Relaxed surfaces of Sr4Ca4Ti3Ge5O24 (I41/a)

Miller indices refer to the conventional cell with roughly a = 12.9 Å, c = 12.6 Å. A slab's termination, or an adsorbate's site, needn't be the most stable one. Unless it was free, the lattice is the bulk crystal's, which may come from another functional.

A (101) slab (16 Ca, 20 Ge, 96 O, 16 Sr and 12 Ti atoms), relaxed in r2SCAN with the first 101 atoms held:
160
Lattice="11.0771 0 0 -3.5915 10.4787 0 0 0 35.1788" pbc="T T F"
O 9.592 1.596 12.048
O 6.532 1.962 12.082
O 3.08 9.097 12.129
O 4.516 4.103 12.15
Ge 6.255 3.654 12.342
O 7.94 6.814 12.287
Ca 2.496 2.174 12.41
Ti 6.21 7.434 12.374
Sr -1.127 8.749 12.406
O 0.68 0.098 12.927
O 9.409 4.466 12.871
O 3.784 0.297 13.039
O 3.013 6.296 12.995
Ge 9.913 2.8 13.355
Ge 2.619 8.01 13.407
Sr 7.927 0.267 13.488
Sr 0.639 5.473 13.547
O 0.541 2.998 13.639
O 0.929 7.932 13.786
O 6.621 4.266 13.929
O 5.818 7.097 14.14
Ge 4.263 0.912 14.627
O 3.424 2.467 14.561
O -2.279 8.458 14.581
Ge -3.159 9.96 14.607
O 8.974 2.186 14.677
Sr 4.312 4.803 14.653
Ca 8.034 6.13 14.663
O 3.608 8.61 14.795
O 6.006 1.003 14.909
O 6.169 9.699 14.975
O -0.85 5.901 15.509
O 2.079 5.144 15.696
O 0.908 0.636 15.81
Ca 1.493 2.89 15.753
Ca 7.032 2.89 15.753
Ca -0.303 8.129 15.753
Ti 5.236 8.129 15.753
O 0.245 10.358 15.998
O 4.303 6.559 16.531
O 8.058 4.777 16.598
O 6.864 7.648 16.712
O 5.09 3.594 16.829
Ca 2.438 10.128 16.843
Sr 9.752 0.977 16.853
O -0.437 3.313 16.945
Ge -1.276 4.868 16.88
Ge 2.553 6.299 16.9
O 1.674 7.8 16.925
O 4.654 9.161 17.367
O 7.443 1.513 17.577
O -1.534 8.326 17.72
O 2.446 2.782 17.868
Sr 2.347 0.307 17.96
Sr 6.136 5.513 18.018
Ge 7.853 8.248 18.1
Ge 4.151 2.98 18.151
O -0.797 5.482 18.467
O 7.46 9.963 18.512
O 4.655 1.314 18.635
O 2.306 5.681 18.579
Ca 0.491 3.606 19.096
Sr 0.522 7.509 19.1
Ti 4.263 8.825 19.132
Ge 7.808 2.125 19.164
O 2.532 9.444 19.219
O 9.548 1.677 19.356
O 7.532 3.817 19.424
O 7.392 7.161 19.378
O 4.472 4.184 19.459
O 4.454 7.061 19.621
O -0.195 9.772 20.09
O 1.169 1.495 20.195
Ti 5.085 0.324 20.259
Ti 10.623 0.324 20.259
Ti 3.289 5.564 20.259
Ca 8.828 5.564 20.259
O 5.409 9.632 20.323
O 6.773 1.355 20.428
O 2.124 4.066 20.897
O -0.814 3.966 21.14
O 2.106 6.943 21.059
O -0.954 7.31 21.094
O -2.97 9.45 21.162
O 4.046 1.683 21.299
Ti 2.315 2.302 21.385
Sr 6.056 3.618 21.417
Ca 6.087 7.521 21.422
Ge -1.23 9.002 21.354
O 4.272 5.446 21.939
O 1.923 9.813 21.883
O 10.196 1.164 22.006
O 7.375 5.645 22.051
Ge 9.803 2.879 22.418
Ge 2.427 8.147 22.367
Sr 0.442 5.614 22.5
Sr 7.823 0.341 22.558
O 4.132 8.345 22.65
O 8.112 2.801 22.798
O -0.865 9.614 22.941
O 1.924 1.966 23.151
O 3.577 2.268 7.672
O -2.31 8.909 7.786
Sr 2.084 0.588 8.495
O 0.645 5.818 8.928
O 6.198 7.87 8.925
O 6.012 2.832 9.075
Sr 6.192 5.431 9.124
Ge 7.899 8.222 9.077
O 0.802 2.601 9.189
Ge 4.262 2.807 9.161
O 3.905 4.547 9.556
O 8.469 6.603 9.684
Ti 0.543 4.173 9.842
O 9.161 0.105 9.966
Sr 8.183 2.327 10.034
Ge 0.805 7.126 10.113
Ca 4.391 8.533 10.149
O -1.278 4.142 10.193
O 0.499 8.833 10.173
O 3.608 1.678 10.383
O 2.581 6.936 10.369
O -2.884 9.509 10.388
O 7.272 4.46 11.105
Ti 10.403 0.02 11.233
Ca 5.12 0.221 11.249
Ti 3.378 5.382 11.185
Ti 8.982 5.521 11.178
O 5.13 6.599 11.203
O 1.775 4.375 11.321
O -0.349 6.489 11.403
O 5.861 9.174 12.083
Ca 4.207 0.91 23.566
Ge 4.09 4.824 23.624
Sr -3.135 10.315 23.579
O 4.92 3.303 23.75
Ge 7.821 6.193 23.693
O 1.497 7.499 23.706
O 7.089 7.82 23.746
O -0.394 3.561 23.818
O 2.353 4.534 23.977
O -1.481 6.401 24.068
O 6.315 0.661 24.29
Ca -0.359 8.327 24.601
Ti 1.16 3.211 24.755
O 4.426 6.05 24.807
Ca 5.035 8.229 24.809
O 5.838 10.421 24.881
O 7.449 5.051 24.967
Ca 6.76 2.744 25.206
O 0.539 1.546 25.525
O 0.582 10.021 25.525
Ca -1.516 4.661 25.616
Sr 2.353 6.432 25.805
Ge 2.314 10.334 25.873
Ge 9.896 1.204 25.988
O 0.765 4.402 26.018
O 3.118 8.744 26.007
O 8.942 2.613 26.113
O 6.242 1.198 26.884

A (100) slab (16 Ca, 20 Ge, 96 O, 16 Sr and 12 Ti atoms), relaxed in r2SCAN:
160
Lattice="12.6149 0 0 0 12.8778 0 0 0 28.2778" pbc="T T F"
O 9.02 4.381 7.43
Sr 6.366 4.871 7.715
Ca 2.879 3.279 7.807
Ge 0.195 5.288 7.916
O 1.598 6.491 7.856
O 8.819 12.206 7.917
Sr 7.239 10.529 8.031
O 10.207 1.802 8.053
Ti 10.374 3.591 8.079
O 3.89 5.091 8.27
O 4.824 10.898 8.45
O 5.474 12.256 8.451
O 0.99 3.801 8.613
O 7.098 6.667 8.633
O 11.415 9.994 8.772
Ge 9.415 0.486 8.985
Ge 2.87 6.282 9.094
Sr 3.125 12.458 9.109
O 0.579 12.678 9.139
Sr 9.35 6.601 9.21
O 11.884 6.044 9.322
Ge 11.967 11.443 9.34
O 3.74 2.235 9.525
O 2.376 10.188 9.768
O 10.046 3.894 9.865
O 8.867 8.833 9.886
O 6.02 4.135 9.98
O 3.951 7.325 10.001
O 10.734 12.599 10.069
O 8.364 1.099 10.244
O 6.853 10.762 10.331
O 1.776 5.775 10.505
O 12.281 2.07 10.622
Ca 6.225 6.439 10.647
O 0.391 8.285 10.62
Ca 4.647 9.722 10.576
Ca 6.267 12.863 10.634
Ge 4.782 3.095 10.705
Ca 1.59 3.415 10.88
Ti 0.002 6.471 10.975
Ca 10.834 9.232 11.041
Ti 0.19 0.37 11.071
Ge 7.837 9.552 11.098
Ti 1.434 9.693 11.081
O 0.03 11.116 11.144
Ca 7.858 3.327 11.154
Ti 11.085 3.304 11.248
O 4.198 12.013 11.289
O 8.358 5.653 11.392
O 1.921 0.572 11.489
O 5.867 2.038 11.605
O 10.776 6.946 11.575
O 6.53 8.496 11.65
O 12.239 4.593 11.703
O 3.628 3.895 11.767
O 9.045 10.291 12.161
O 2.805 9.1 12.256
O 9.822 2.605 12.352
Sr 3.225 6.477 12.412
Sr 9.372 12.79 12.384
Ge 3.212 12.678 12.54
Ge 9.452 6.297 12.577
O 12.021 0.458 12.801
O 0.712 6.899 12.892
O 5.65 5.811 12.959
O 6.933 12.33 12.972
O 1.082 2.753 13.332
O 11.617 9.228 13.33
O 7.658 3.711 13.58
O 4.947 10.257 13.644
O 2.394 11.466 13.556
O 3.811 0.974 13.653
O 10.086 5.023 13.706
O 8.868 7.513 13.673
Sr 6.24 1.577 14.006
Ca 3.231 3.233 13.987
Sr 6.361 7.993 14.026
Ti 3.164 9.639 14.035
Ge 0.011 1.621 14.093
Ge 0.059 8.05 14.073
Ti 9.472 3.239 14.243
Ge 6.366 4.828 14.204
Ge 6.318 11.257 14.185
Sr 0.053 4.885 14.252
Ca 9.538 9.645 14.291
Sr 12.547 11.301 14.272
O 11.254 2.621 14.634
O 2.561 5.365 14.605
O 3.779 7.855 14.572
O 10.119 11.904 14.625
O 8.701 1.412 14.722
O 1.35 9.167 14.698
O 5.31 3.649 14.948
O 7.39 10.125 14.946
O 0.626 0.548 15.306
O 11.957 7.066 15.319
O 7.019 5.979 15.386
O 5.714 12.42 15.477
Ge 9.52 0.2 15.738
Ge 3.145 6.581 15.701
Sr 3.064 0.088 15.894
Sr 9.533 6.4 15.866
O 3.514 10.273 15.926
O 9.113 3.778 16.022
O 2.738 2.586 16.117
O 9.936 8.983 16.511
O 0.223 4.382 16.628
O 5.932 8.284 16.575
O 4.468 5.932 16.703
O 12.175 10.84 16.672
O 8.228 12.306 16.789
O 2.051 7.225 16.886
O 10.505 0.864 16.989
Ti 4.778 9.574 17.03
O 6.337 1.762 17.133
Ca 1.55 9.551 17.124
Ti 7.742 3.185 17.197
Ge 1.53 3.326 17.18
Ca 4.527 3.646 17.237
Ti 6.498 12.507 17.207
Ti 6.31 6.406 17.303
Ca 7.898 9.463 17.398
Ca 12.575 0.015 17.644
Ca 12.532 6.439 17.63
Ge 11.09 9.783 17.573
Ca 10.955 3.155 17.701
O 6.698 4.593 17.657
O 5.974 10.808 17.656
O 8.083 7.103 17.773
O 0.545 2.116 17.947
O 2.057 11.779 18.034
O 4.426 0.279 18.208
O 10.258 5.553 18.276
O 12.327 8.743 18.298
O 2.56 4.045 18.392
O 3.738 8.983 18.413
O 8.684 2.69 18.51
O 10.048 10.643 18.753
Ge 5.66 1.434 18.938
O 5.576 6.834 18.956
O 6.887 0.2 19.139
Sr 3.042 6.277 19.068
Sr 9.432 0.42 19.169
Ge 9.177 6.596 19.184
Ge 3.108 12.392 19.293
O 5.108 2.884 19.506
O 0.791 6.211 19.644
O 7.298 9.077 19.664
O 11.781 0.622 19.827
O 11.131 1.98 19.828
O 10.198 7.787 20.008
Sr 0.932 2.349 20.247
Ti 4.066 9.286 20.199
O 3.9 11.076 20.225
O 2.512 0.672 20.361
O 7.906 6.387 20.422
Ge 6.502 7.59 20.362
Ca 9.186 9.599 20.47
Sr 0.058 8.006 20.562
O 2.713 8.496 20.848

A (001) slab (16 Ca, 20 Ge, 96 O, 16 Sr and 12 Ti atoms), relaxed in r2SCAN with the first 72 atoms held:
160
Lattice="12.8778 0 0 0 12.8778 0 0 0 29.2225" pbc="T T F"
O 5.661 2.132 12.061
O 7.217 4.307 12.061
O 0.502 8.335 12.08
O 12.376 10.982 12.08
Sr 3.244 1.614 12.44
Sr 9.634 4.825 12.44
Ge 9.829 8.04 12.445
Ge 3.049 11.276 12.445
Ti 0 0 12.481
Ca 6.439 0 12.481
Ge 9.829 1.601 12.517
Ge 3.049 4.837 12.517
Ti 0 6.439 12.481
Ca 6.439 6.439 12.481
Sr 3.244 8.053 12.522
Sr 9.634 11.264 12.522
O 0.502 1.896 12.883
O 12.376 4.543 12.883
O 5.661 8.571 12.901
O 7.217 10.746 12.901
O 11.058 0.435 13.144
O 1.82 6.004 13.144
O 8.613 6.995 13.105
O 4.265 12.322 13.105
O 10.54 9.193 13.538
O 2.338 10.124 13.538
O 9.183 2.664 13.827
O 3.695 3.775 13.827
Ca 6.439 3.219 14.007
Ti 0 3.219 14.058
Ca 0 9.658 14.109
Ge 6.439 9.658 14.058
O 12.323 6.914 14.289
O 0.555 12.402 14.289
O 6.904 0.881 14.578
O 5.973 5.558 14.578
O 2.784 1.399 14.972
O 10.093 5.04 14.972
O 3.775 7.484 15.011
O 9.102 11.833 15.011
O 11.554 2.718 15.233
O 1.324 3.721 15.233
O 7.527 8.88 15.215
O 5.351 10.436 15.215
Ge 1.618 0.171 15.599
Ti 3.219 3.219 15.635
Ti 9.658 3.219 15.635
Ge 11.26 6.268 15.599
Sr 8.044 6.464 15.594
Ca 3.219 9.658 15.635
Ca 9.658 9.658 15.635
Sr 4.833 12.853 15.594
Ge 8.057 0.171 15.671
Ge 4.821 6.268 15.671
Sr 1.605 6.464 15.676
Sr 11.272 12.853 15.676
O 5.115 2.718 16.037
O 7.763 3.721 16.037
O 1.088 8.88 16.055
O 11.79 10.436 16.055
O 9.223 1.399 16.298
O 3.654 5.04 16.298
O 10.214 7.484 16.259
O 2.664 11.833 16.259
O 0.466 0.881 16.692
O 12.412 5.558 16.692
O 5.884 6.914 16.981
O 6.994 12.402 16.981
Ti 6.439 3.219 17.212
Ge 0 9.658 17.212
Ca 6.439 9.658 17.161
Ca 0 3.219 17.262
O 5.747 0.365 7.888
O 7.128 6.073 7.887
Ca 0 9.657 7.931
O 0.513 7.421 8.187
O 12.365 11.895 8.189
O 10.313 1.162 8.675
O 2.567 5.275 8.672
O 9.326 7.97 8.707
O 3.55 11.345 8.707
Sr 7.835 0.026 9.109
Sr 5.041 6.412 9.109
Ge 8.127 6.61 9.147
O 7.921 10.361 9.148
Ge 4.75 12.704 9.147
O 4.956 8.955 9.151
Ca 9.418 3.128 9.323
Ca 3.461 3.309 9.321
Ge 1.604 6.572 9.279
Sr 11.308 6.75 9.319
Sr 1.568 12.564 9.321
Ge 11.273 12.741 9.281
Ti 3.439 9.641 9.527
Ti 9.437 9.672 9.527
O 3.526 1.055 9.713
O 9.35 5.381 9.712
O 11.597 9.192 9.717
O 1.278 10.123 9.719
O 7.555 2.356 9.883
O 5.322 4.083 9.884
O 2.714 7.796 9.915
O 10.163 11.519 9.916
O 7.069 7.234 10.42
O 5.808 12.08 10.42
O 12.429 0.553 10.591
O 0.447 5.879 10.583
Ca 6.44 9.658 10.824
Ge 6.439 3.219 10.894
Ti 12.876 9.657 10.921
Ca 0.002 3.226 11.055
O 9.11 9.139 11.256
O 3.763 10.177 11.257
O 10.564 2.764 11.391
O 2.316 3.674 11.389
O 11.06 6.894 11.802
O 1.815 12.422 11.807
O 8.634 0.542 11.885
O 4.245 5.898 11.888
O 2.815 2.68 17.508
O 10.132 3.721 17.486
O 8.865 10.325 17.847
O 4.223 9.051 18.033
O 4.708 0.175 18.199
O 8.327 5.994 18.179
O 0.775 10.875 18.212
O 7.008 1.926 18.343
O 12.183 8.485 18.311
O 6.068 4.543 18.421
Ti 6.405 0.045 18.587
Ti 6.546 6.453 18.579
O 0.984 4.639 18.651
Sr 9.878 8.13 18.72
Sr 3.109 11.243 18.705
Ge 9.586 4.839 18.82
Ca 0.063 12.872 18.934
Sr 9.751 1.693 19.024
Sr 3.346 4.871 19.022
O 7.09 8.275 19.035
O 6.16 10.977 19.136
O 10.636 12.207 19.139
Ge 3.048 1.895 19.186
Ge 9.097 11.366 19.259
O 2.21 0.412 19.425
O 12.339 2.319 19.356
O 10.721 5.97 19.39
Ca 0.075 6.524 19.439
Ge 4.061 8.083 19.514
O 2.531 7.299 19.586
O 8.064 12.791 19.642
O 5.115 6.578 19.711
O 4.604 2.462 19.76
O 8.722 3.771 19.901
Ge 0.493 3.624 20.087
Ca 6.566 3.19 20.234
Ti 6.687 9.655 20.173
O 2.149 2.983 20.329
O 8.468 10.205 20.547
O 4.979 9.064 20.743
O 12.859 4.813 21.169

A (110) slab (16 Ca, 20 Ge, 96 O, 16 Sr and 12 Ti atoms), relaxed in r2SCAN with the first 86 atoms held:
160
Lattice="11.0771 0 0 -3.8941 10.3701 0 0 0 33.3884" pbc="T T F"
O 8.055 3.731 12.029
O 9.147 0.826 12.258
O 0.952 1.891 12.253
Ge 6.315 3.342 12.324
O -0.325 4.55 12.286
O 5.28 4.822 12.28
O 3.596 0.586 12.445
Sr -1.076 8.468 12.418
Sr 6.329 7.175 12.453
Ge 2.658 2.039 12.565
O 8.702 6.288 12.895
O 2.553 5.416 12.996
O -3.309 9.206 13.231
O 2.671 10.17 13.358
Ge 8.308 0 13.577
Ca 10.075 2.551 13.577
Ti 0.822 5.185 13.577
Ca 2.647 7.819 13.577
O 4.839 8.668 13.796
O 6.038 2.731 13.923
O 0.43 6.886 14.158
O 2.978 2.58 14.259
Ge 8.309 5.798 14.589
Sr 4.643 0.67 14.701
Sr 4.562 4.562 14.736
O 6.619 6.165 14.709
Ge -2.834 9.68 14.83
O 8.787 1.076 14.896
O 0.631 3.888 14.868
O 8.77 4.149 14.901
O -1.085 9.23 14.874
O 0.813 1.075 15.125
O 3.41 6.596 15.56
O -1.779 6.707 15.797
Ti 1.796 2.593 15.854
Ca 7.334 2.593 15.854
Ti -0.151 7.778 15.854
Ca 5.387 7.778 15.854
O 1.477 8.848 15.91
O 7.364 8.959 16.148
O 2.779 4.11 16.582
O 5.899 1.036 16.806
O 2.961 1.297 16.839
O 5.882 4.109 16.811
O 0.782 6.325 16.833
Ge 2.531 5.875 16.877
Sr 10.106 0.623 16.971
Sr -1.051 4.515 17.006
O 4.156 9.39 16.998
Ge 2.465 9.758 17.118
O 0.613 2.605 17.448
O -0.733 8.669 17.549
O 8.63 2.454 17.784
O 5.935 6.887 17.911
Ti 2.769 0 18.13
Ca 4.594 2.634 18.13
Ge 6.361 5.185 18.13
Ca 8.128 7.736 18.13
O 8.104 5.385 18.349
O 3.006 6.35 18.476
O -2.855 10.139 18.711
O 2.072 9.267 18.812
Ge 0.934 3.146 19.142
O -0.005 4.599 19.262
Sr 0.773 7.088 19.289
Sr 4.445 8.38 19.254
O 9.389 0.363 19.427
O 3.916 0.635 19.421
Ge 8.353 1.843 19.383
O 5.522 4.359 19.449
O 2.639 3.294 19.454
O 6.614 1.454 19.678
O -1.536 7.451 20.113
Ti 0 0 20.407
Ti 5.539 0 20.407
O 0.43 1.901 20.35
Ca -1.947 5.185 20.407
Ca 3.592 5.185 20.407
O 6.753 8.469 20.463
O 8.719 2.919 20.701
O 0.569 8.916 21.135
O 1.661 6.011 21.364
O 4.544 7.076 21.359
Ge -1.17 8.527 21.43
O 3.267 9.735 21.392
O -2.206 10.007 21.386
O -1.851 6.275 7.529
O 8.905 0.243 7.639
Sr 2.436 9.594 7.793
Sr 2.798 5.772 7.898
O 6.326 6.138 7.883
O -2.937 9.905 7.895
O 0.629 4.696 8.083
O 3.965 7.775 8.223
Ge 10.379 0.019 8.455
Ge -0.868 5.376 8.533
O 6.498 3.3 8.585
O 1.256 7.62 8.56
Ca 7.952 7.624 8.663
O 4.224 0.077 8.94
Ge 2.427 0.138 9.039
O 2.303 1.86 8.973
Ti 6.305 4.994 9.119
Ca 4.448 2.47 9.422
O 10.582 1.288 9.62
O 4.416 4.797 9.58
O 9.476 4.153 9.694
O 6.149 8.916 9.732
Sr 8.214 1.916 9.813
Ge 4.411 8.37 9.768
O 3.421 9.805 10.033
Sr 0.805 3.282 10.13
O -0.723 6.474 10.183
Ge 0.974 7.1 10.164
O 2.008 5.645 10.346
O -2.008 9.439 10.324
O 7.528 5.925 10.418
O 5.988 2.174 11.091
O 4.247 7.154 11.098
Ti 3.606 5.197 11.246
Ti 9.003 5.131 11.299
Ca 1.647 10.327 11.302
Ca 0.01 0.043 11.426
O 3.19 3.279 11.392
O 1.191 8.098 11.567
Sr 6.371 3.299 21.475
O 7.225 5.706 21.544
Ge 6.272 7.147 21.539
Sr 2.736 1.973 21.641
O 10.035 0.228 22.051
O 5.101 1.098 22.056
O 4.142 4.053 22.31
O -0.954 4.978 22.521
Ti 8.318 0.079 22.635
Ca -0.792 2.58 22.709
Ge 0.798 5.227 22.69
Ca 2.689 7.684 22.757
O 1.338 3.581 22.92
O 6.687 7.75 23.147
O -1.417 7.958 23.081
O 7.944 1.806 23.17
Ge 4.851 0.581 23.799
O 6.292 4.18 23.909
Sr 8.265 5.798 23.901
O 1.513 9.308 23.949
Sr -3.109 9.827 23.885
O 3.116 0.73 24.049
Ge 4.482 4.534 23.956
O 1.149 6.322 24.024
O 4.475 9.259 23.997
O 4.455 6.316 24.193
O 0.122 1.524 24.389
Ti 7.176 2.712 24.64
Ti 5.5 7.786 24.573
Ca 0.06 8 24.716
Ca 1.873 2.615 24.943
O 5.784 1.492 24.99
O 3.692 3.803 25.246
O 8.427 3.602 25.384
O 6.806 7.884 25.671
